Relaxed point defects in BiNbO4 (Pnna)

Each is one defect in a periodic cell, named by the atoms that it adds and removes. Nearby atoms may have rearranged, and its site needn't be the most stable one. Unless it was free, the lattice is the bulk crystal's, which may come from another functional.

One interstitial Na atom (Bi16NaNb16O64, charge +1), loosely relaxed in r2SCAN:
97
Lattice="11.4203 0 0 5.7101 0 -10.0313 0 11.728 0" pbc="T T T"
O 13.405 3.636 -10.001
O 6.54 8.082 -10.021
O 12.224 8.091 -10.017
O 10.969 10.535 -9.674
O 9.039 1.128 -9.59
O 14.7 1.118 -9.625
O 16.715 10.553 -9.64
Bi 7.176 11.597 -8.919
Bi 12.822 11.683 -8.929
Na 6.349 2.912 -8.793
Nb 9.465 2.918 -8.798
Nb 14.994 2.915 -8.792
Nb 10.544 8.783 -8.796
Nb 16.282 8.781 -8.794
Bi 12.836 5.884 -8.657
Bi 7.185 5.965 -8.671
O 9.045 4.714 -8.003
O 14.704 4.72 -7.961
O 5.302 7.014 -7.951
O 10.98 7.04 -7.913
O 13.407 2.212 -7.584
O 6.547 9.496 -7.58
O 12.235 9.488 -7.587
O 10.629 2.232 -7.509
O 4.811 2.28 -7.48
O 9.365 9.523 -7.529
O 15.109 9.477 -7.511
O 7.812 2.266 -7.419
O 6.205 4.636 -7.196
O 11.871 4.708 -7.12
O 8.133 7.036 -7.12
O 13.85 7.026 -7.137
Bi 4.315 5.83 -6.451
Bi 9.997 5.836 -6.423
Nb 12.273 2.936 -6.266
Nb 7.722 8.809 -6.266
Nb 13.42 8.786 -6.309
Bi 4.316 11.711 -6.171
Bi 9.988 0.028 -6.141
Nb 6.608 2.948 -6.102
O 13.852 10.577 -5.497
O 6.157 1.185 -5.362
O 11.866 1.171 -5.418
O 8.114 10.583 -5.429
O 10.615 3.624 -5.052
O 9.374 8.106 -5.065
O 13.5 3.636 -5.026
O 4.954 3.696 -5.045
O 3.662 8.095 -5.046
O 6.518 8.113 -5.011
O 12.244 8.108 -5.008
O 7.797 3.721 -4.912
O 3.32 1.177 -4.697
O 8.992 1.193 -4.626
O 5.262 10.575 -4.594
O 10.972 10.568 -4.627
Bi 7.14 11.681 -3.866
Bi 12.87 11.687 -3.95
Nb 3.743 2.916 -3.815
Nb 4.856 8.776 -3.778
Nb 10.566 8.792 -3.779
Nb 9.449 2.925 -3.748
Bi 12.859 5.881 -3.69
Bi 7.176 5.882 -3.609
O 10.981 7.005 -2.954
O 3.296 4.662 -2.947
O 9.045 4.675 -2.872
O 5.277 7.013 -2.922
O 2.098 2.14 -2.64
O 6.55 9.479 -2.562
O 12.241 9.47 -2.558
O 4.921 2.22 -2.529
O 7.804 2.22 -2.528
O 10.68 2.153 -2.535
O 3.682 9.466 -2.471
O 9.39 9.481 -2.49
O 11.878 4.666 -2.185
O 6.164 4.674 -2.145
O 2.411 6.991 -2.131
O 8.15 6.997 -2.058
Nb 0.897 2.89 -1.45
Bi 4.289 5.814 -1.421
Bi 10.037 5.857 -1.384
Nb 6.568 2.905 -1.288
Nb 2.013 8.76 -1.301
Nb 7.711 8.783 -1.256
Bi 4.279 11.727 -1.138
Bi 10.011 11.726 -1.107
O 6.165 1.13 -0.453
O 0.493 1.201 -0.371
O 2.423 10.532 -0.434
O 8.139 10.541 -0.41
O 2.098 3.575 -0.128
O 4.914 3.604 -0.064
O 10.517 3.554 -0.077
O 3.645 8.04 -0.018
O 9.386 8.086 -0.031

One interstitial Na atom (Bi16NaNb16O64, charge -1), loosely relaxed in r2SCAN:
97
Lattice="11.4203 0 0 5.7101 0 -10.0313 0 11.728 0" pbc="T T T"
O 13.433 3.599 -9.963
O 6.541 8.111 -10.019
O 7.688 3.606 -9.908
O 9.004 1.094 -9.589
O 14.731 1.142 -9.617
O 10.953 10.566 -9.646
O 16.702 10.569 -9.638
Bi 13.558 5.949 -9.181
Na 10.943 5.288 -8.859
Bi 7.123 11.665 -8.895
Bi 12.8 11.693 -8.907
Nb 16.309 8.808 -8.771
Nb 9.315 2.841 -8.735
Nb 15.153 2.877 -8.747
Nb 10.538 8.758 -8.739
Bi 7.164 5.84 -8.63
O 5.24 6.969 -8.019
O 9.048 4.705 -7.892
O 14.758 4.609 -7.803
O 10.747 7.15 -7.73
O 12.256 9.495 -7.666
O 6.515 9.494 -7.561
O 9.289 9.568 -7.582
O 4.966 2.198 -7.521
O 7.764 2.187 -7.473
O 13.468 2.235 -7.547
O 10.584 2.26 -7.464
O 15.141 9.563 -7.496
O 13.97 7.078 -7.258
O 6.196 4.695 -7.094
O 8.024 7.002 -7.045
O 11.77 4.741 -6.893
Bi 4.326 5.867 -6.395
Nb 13.437 8.747 -6.381
Nb 12.256 3.013 -6.296
Nb 7.717 8.823 -6.259
Nb 6.568 2.933 -6.195
Bi 9.906 5.896 -6.225
Bi 4.26 11.705 -6.172
Bi 9.983 0.074 -6.101
O 13.81 10.576 -5.519
O 6.154 1.182 -5.372
O 11.846 1.176 -5.435
O 8.081 10.595 -5.413
O 4.878 3.614 -5.101
O 9.378 8.141 -5.127
O 12.241 8.134 -5.095
O 3.641 8.12 -5.05
O 6.505 8.151 -4.977
O 7.764 3.639 -4.922
O 10.601 3.562 -4.902
O 13.434 3.591 -4.922
O 10.98 10.564 -4.654
O 3.3 1.148 -4.634
O 5.226 10.587 -4.617
O 9.014 1.154 -4.516
Bi 12.827 11.691 -3.976
Bi 7.135 0.013 -3.858
Nb 3.696 2.902 -3.792
Nb 4.844 8.817 -3.805
Nb 10.573 8.774 -3.783
Bi 12.821 5.8 -3.737
Nb 9.41 2.939 -3.64
Bi 7.194 5.85 -3.54
O 10.953 6.991 -3.123
O 3.344 4.739 -3.041
O 5.273 7.041 -2.941
O 9.012 4.683 -2.745
O 12.218 9.457 -2.566
O 2.122 2.215 -2.458
O 7.721 2.198 -2.488
O 4.928 2.276 -2.522
O 3.669 9.497 -2.479
O 6.49 9.538 -2.545
O 9.358 9.512 -2.534
O 10.597 2.187 -2.368
O 11.976 4.608 -2.184
O 2.367 7.018 -2.188
O 8.172 7.072 -2.1
O 6.175 4.742 -2.013
Bi 4.211 5.914 -1.504
Nb 0.864 2.915 -1.255
Nb 2.006 8.778 -1.289
Nb 7.694 8.847 -1.284
Nb 6.525 2.912 -1.215
Bi 10.062 5.917 -1.233
Bi 10.015 0.018 -1.125
Bi 4.255 11.677 -1.128
O 0.45 1.147 -0.369
O 6.135 1.141 -0.412
O 2.385 10.552 -0.433
O 8.099 10.593 -0.424
O 3.682 8.056 -0.069
O 4.803 3.513 -0.021
O 10.571 3.687 -0.018
O 6.524 8.085 -0.015
O 9.394 8.213 -0.044

One interstitial Na atom (Bi16NaNb16O64, atomic moments summing to 0.8 μB), loosely relaxed in r2SCAN:
97
Lattice="11.4203 0 0 5.7101 0 -10.0313 0 11.728 0" pbc="T T T"
O 9.245 8.118 -9.985
O 13.261 3.649 -9.866
O 7.573 3.619 -9.817
O 14.887 8.165 -9.804
O 14.638 1.186 -9.592
O 10.886 10.558 -9.641
O 16.57 10.603 -9.607
O 8.947 1.065 -9.53
Bi 13.63 6.326 -9.131
Bi 7.026 11.673 -8.892
Bi 12.719 11.706 -8.925
Nb 9.311 2.851 -8.801
Nb 15.116 2.951 -8.768
Na 11.44 4.681 -8.795
Nb 10.547 8.725 -8.763
Nb 16.305 8.84 -8.696
Bi 7.263 5.855 -8.631
O 9.178 4.75 -7.976
O 5.318 7.023 -7.982
O 10.951 6.994 -7.993
O 14.889 4.756 -7.939
O 5.037 2.304 -7.656
O 10.77 2.461 -7.691
O 6.635 9.496 -7.695
O 12.342 9.483 -7.72
O 7.879 2.261 -7.383
O 13.601 2.328 -7.395
O 9.474 9.482 -7.391
O 15.237 9.558 -7.313
O 14.016 7.134 -7.174
O 6.296 4.75 -7.059
O 8.148 7.038 -7.076
O 12.007 4.812 -6.746
Bi 4.411 5.875 -6.389
Bi 10.105 5.915 -6.353
Nb 7.698 8.78 -6.264
Nb 13.392 8.796 -6.306
Bi 4.144 0.012 -6.154
Nb 6.559 2.938 -6.213
Nb 12.288 2.999 -6.207
Bi 9.875 11.72 -6.124
O 6.077 1.156 -5.482
O 11.764 1.156 -5.493
O 7.998 10.592 -5.436
O 13.707 10.592 -5.45
O 4.773 3.605 -5.191
O 12.059 8.103 -5.201
O 10.452 3.553 -5.098
O 6.352 8.13 -5.141
O 3.476 8.098 -4.892
O 9.219 8.146 -4.922
O 7.617 3.586 -4.796
O 13.336 3.548 -4.713
O 3.213 1.149 -4.567
O 5.131 10.583 -4.633
O 10.856 10.566 -4.621
O 8.929 1.128 -4.541
Bi 7.004 0.023 -3.906
Bi 12.702 0.011 -3.933
Nb 3.73 2.891 -3.768
Nb 10.57 8.746 -3.754
Nb 4.796 8.794 -3.781
Nb 9.412 2.881 -3.719
Bi 12.958 5.791 -3.704
Bi 7.246 5.852 -3.561
O 11.028 6.97 -3.065
O 3.414 4.718 -2.962
O 5.315 7.045 -2.947
O 9.072 4.673 -2.834
O 5.076 2.194 -2.675
O 6.586 9.517 -2.698
O 12.325 9.46 -2.711
O 10.742 2.184 -2.573
O 3.746 9.493 -2.371
O 2.24 2.224 -2.304
O 7.879 2.179 -2.349
O 9.482 9.434 -2.333
O 11.996 4.642 -2.164
O 6.207 4.704 -2.087
O 2.425 6.993 -2.099
O 8.175 7.025 -2.007
Bi 10.172 5.802 -1.374
Bi 4.326 5.887 -1.429
Nb 7.706 8.867 -1.356
Nb 1.964 8.76 -1.295
Nb 0.865 2.889 -1.236
Nb 6.545 2.885 -1.244
Bi 9.9 0.065 -1.107
Bi 4.161 11.674 -1.117
O 8.012 10.623 -0.452
O 0.377 1.154 -0.399
O 6.054 1.15 -0.424
O 2.274 10.564 -0.433
O 4.646 3.517 -0.247
O 10.452 3.642 -0.194
O 0.641 8.147 -0.133
O 6.46 8.141 -0.102
